Relaxed structures: Immm CsS(011) on I4122 CdAs2(100)

4 cells of CsS(011) on 3 of CdAs2(100), with [3-11] along [01-1]; the film is strained by +0.3% and −4.9% in the plane and +2.0% along its normal. The learned potential PET-MAD placed the film on the substrate, for up to three pairs of terminations. DFT then relaxed up to 6 Å on each side of the interface, with the rest of the substrate held and the rest of the film rigid, and the same atoms of each slab alone.

The interface (72 As, 36 Cd, 32 Cs and 32 S atoms), relaxed in r2SCAN+rVV10:
172
Lattice="4.7008 7.9968 0 -9.4017 7.9968 0 0 0 60.48" pbc="T T F"
Cd 0.081 0.507 7.504
Cd -4.62 8.504 7.504
Cd 0.081 8.504 7.504
As -7.411 10.205 7.592
As -2.71 10.205 7.592
As 1.991 10.205 7.592
As -4.109 3.606 9.03
As 0.592 3.607 9.03
As -4.109 11.603 9.03
As -6.551 8.545 9.204
As -1.85 8.545 9.204
As 2.851 8.545 9.204
As -0.537 2.097 10.6
As -5.238 10.094 10.6
As -0.537 10.094 10.6
Cd -2.4 4.062 11.018
Cd 2.3 4.062 11.018
Cd -2.4 12.059 11.018
Cd -8.313 8.087 11.282
Cd -3.612 8.087 11.282
Cd 1.089 8.087 11.282
As -5.295 5.994 11.643
As -0.594 5.995 11.643
As -5.295 13.991 11.643
As -4.113 4.482 13.141
As 0.588 4.482 13.141
As -6.464 7.513 13.141
As -1.763 7.513 13.141
As 2.938 7.513 13.141
As -4.113 12.479 13.141
As -2.938 5.998 14.656
As 1.763 5.998 14.656
As -2.938 13.994 14.656
Cd 0 0 15.14
Cd -1.175 3.998 15.14
Cd -4.701 7.997 15.14
Cd 0 7.997 15.14
Cd -5.876 11.995 15.14
Cd -1.175 11.995 15.14
As -7.639 9.996 15.624
As -2.938 9.996 15.624
As 1.763 9.996 15.624
As -4.113 3.514 17.139
As 0.588 3.514 17.139
As -6.464 8.481 17.139
As -1.763 8.481 17.139
As 2.938 8.481 17.139
As -4.113 11.511 17.139
As -0.588 1.999 18.654
As -5.288 9.996 18.654
As -0.588 9.996 18.654
Cd -2.35 3.998 19.138
Cd 2.35 3.998 19.138
Cd -8.226 7.997 19.138
Cd -3.526 7.997 19.138
Cd 1.175 7.997 19.138
Cd -2.35 11.995 19.138
As -5.288 5.998 19.622
As -0.588 5.998 19.622
As -5.288 13.994 19.622
As -4.113 4.482 21.138
As 0.588 4.482 21.138
As -6.464 7.513 21.138
As -1.763 7.513 21.138
As 2.938 7.513 21.138
As -4.113 12.479 21.138
As -2.938 5.998 22.653
As 1.763 5.998 22.653
As -2.938 13.994 22.653
Cd 0 0 23.137
Cd -1.175 3.998 23.137
Cd -4.701 7.997 23.137
Cd 0 7.997 23.137
Cd -5.876 11.995 23.137
Cd -1.175 11.995 23.137
As -7.639 9.996 23.621
As -2.938 9.996 23.621
As 1.763 9.996 23.621
As -4.113 3.514 25.136
As 0.588 3.514 25.136
As -6.464 8.481 25.136
As -1.763 8.481 25.136
As 2.938 8.481 25.136
As -4.113 11.511 25.136
As -5.327 10.008 26.645
As -0.587 10.001 26.646
As -0.538 1.974 26.656
Cd -2.192 4.088 26.975
Cd 2.313 4.13 27.061
Cd -2.353 11.984 27.129
Cd -8.127 7.943 27.224
Cd -3.543 8.053 27.229
Cd 1.218 8.075 27.188
As -5.317 14.036 27.612
As -5.265 5.941 27.701
As -0.588 6.134 27.761
As -4.282 12.235 28.936
As -3.873 4.455 29.13
As 3.05 7.71 29.115
As 0.657 4.639 29.244
As -1.824 7.688 29.223
As -6.494 7.32 29.29
As -3.037 13.569 30.479
As -3.095 6.175 30.681
As 1.724 6.366 30.673
Cd -1 11.968 30.91
Cs -6.734 10.488 31.052
Cd -0.814 5.23 31.471
Cd -5.236 14.429 31.6
Cs -2.299 2.119 32.038
Cs -1.947 8.671 32.807
Cs -6.182 7.064 33.136
S 0.522 4.316 33.381
S -0.39 11.79 33.412
S 4.583 8.014 33.546
S -4.841 10.054 33.733
S 0.236 10.301 34.754
S -4.302 14.755 35.143
S -0.488 4.448 35.21
Cs 1.695 7.101 35.232
S -4.287 8.746 35.282
Cs -7.64 9.931 35.684
Cs -3.484 5.493 35.828
Cs -2.885 11.75 35.76
Cs 0.05 4.622 38.634
Cs -4.651 8.62 38.634
Cs 0.05 10.619 38.634
Cs -4.651 14.618 38.634
S -3.187 5.64 39.234
S 1.514 7.639 39.234
S -7.887 9.638 39.234
S -3.187 11.638 39.234
S -2.627 4.403 40.836
S 2.074 6.402 40.836
S -7.328 8.401 40.836
S -2.627 10.4 40.836
Cs -1.165 1.421 41.434
Cs -5.865 5.42 41.434
Cs -1.165 7.419 41.434
Cs -5.865 11.418 41.434
Cs -2.747 4.572 44.402
Cs 1.954 6.571 44.402
Cs -7.448 8.57 44.402
Cs -2.747 10.569 44.402
S -1.283 1.591 45.002
S -5.984 5.59 45.002
S -1.283 7.589 45.002
S -5.984 11.588 45.002
S -0.723 6.352 46.604
S 3.978 8.351 46.604
S -5.424 10.35 46.604
S -0.723 12.35 46.604
Cs 0.739 3.37 47.201
Cs -3.962 7.369 47.201
Cs 0.739 9.368 47.201
Cs -3.961 13.367 47.201
Cs -0.867 6.523 50.151
Cs 3.833 8.523 50.151
Cs -5.568 10.522 50.151
Cs -0.867 12.521 50.151
S 0.613 3.545 50.75
S -4.088 7.544 50.75
S 0.613 9.543 50.75
S -4.088 13.541 50.75
S 1.143 2.281 52.356
S -3.558 6.28 52.356
S 1.143 8.279 52.356
S -3.558 12.277 52.356
Cs -2.061 3.281 52.962
Cs 2.64 5.28 52.962
Cs -6.762 7.28 52.962
Cs -2.061 9.279 52.962

The strained slab of Immm CsS(011) alone (32 Cs and 32 S atoms), relaxed in r2SCAN+rVV10:
64
Lattice="4.7008 7.9968 0 -9.4017 7.9968 0 0 0 33.6" pbc="T T F"
Cs -1.838 2.757 6.77
Cs -6.54 6.753 6.76
Cs -1.842 8.755 6.771
Cs -6.54 12.752 6.766
S -0.352 5.769 7.388
S 4.349 7.766 7.385
S -5.058 9.764 7.387
S -0.352 11.765 7.388
S 0.206 4.459 8.945
S -4.502 8.453 8.943
S 0.204 10.456 8.947
S -4.495 14.452 8.941
Cs -3.018 5.495 9.601
Cs 1.684 7.493 9.598
Cs -7.724 9.492 9.601
Cs -3.021 11.488 9.598
Cs 0.065 4.641 12.528
Cs -4.636 8.64 12.528
Cs 0.065 10.639 12.528
Cs -4.636 14.637 12.528
S -3.172 5.66 13.129
S 1.529 7.659 13.129
S -7.873 9.658 13.129
S -3.172 11.657 13.129
S -2.612 4.423 14.73
S 2.088 6.422 14.73
S -7.313 8.421 14.73
S -2.612 10.42 14.73
Cs -1.15 1.441 15.328
Cs -5.851 5.44 15.328
Cs -1.15 7.439 15.328
Cs -5.851 11.437 15.328
Cs -2.732 4.591 18.296
Cs 1.968 6.591 18.296
Cs -7.433 8.59 18.296
Cs -2.732 10.589 18.296
S -1.268 1.611 18.896
S -5.969 5.61 18.896
S -1.268 7.609 18.896
S -5.969 11.607 18.896
S -0.709 6.372 20.498
S 3.992 8.371 20.498
S -5.409 10.37 20.498
S -0.709 12.369 20.498
Cs 0.754 3.39 21.095
Cs -3.947 7.389 21.095
Cs 0.754 9.388 21.095
Cs -3.947 13.386 21.095
Cs -0.853 6.543 24.045
Cs 3.848 8.542 24.045
Cs -5.554 10.541 24.045
Cs -0.853 12.541 24.045
S 0.628 3.565 24.644
S -4.073 7.564 24.644
S 0.628 9.563 24.644
S -4.073 13.561 24.644
S 1.158 2.301 26.25
S -3.543 6.3 26.25
S 1.158 8.299 26.25
S -3.543 12.297 26.25
Cs -2.046 3.301 26.856
Cs 2.654 5.3 26.856
Cs -6.747 7.3 26.856
Cs -2.046 9.299 26.856
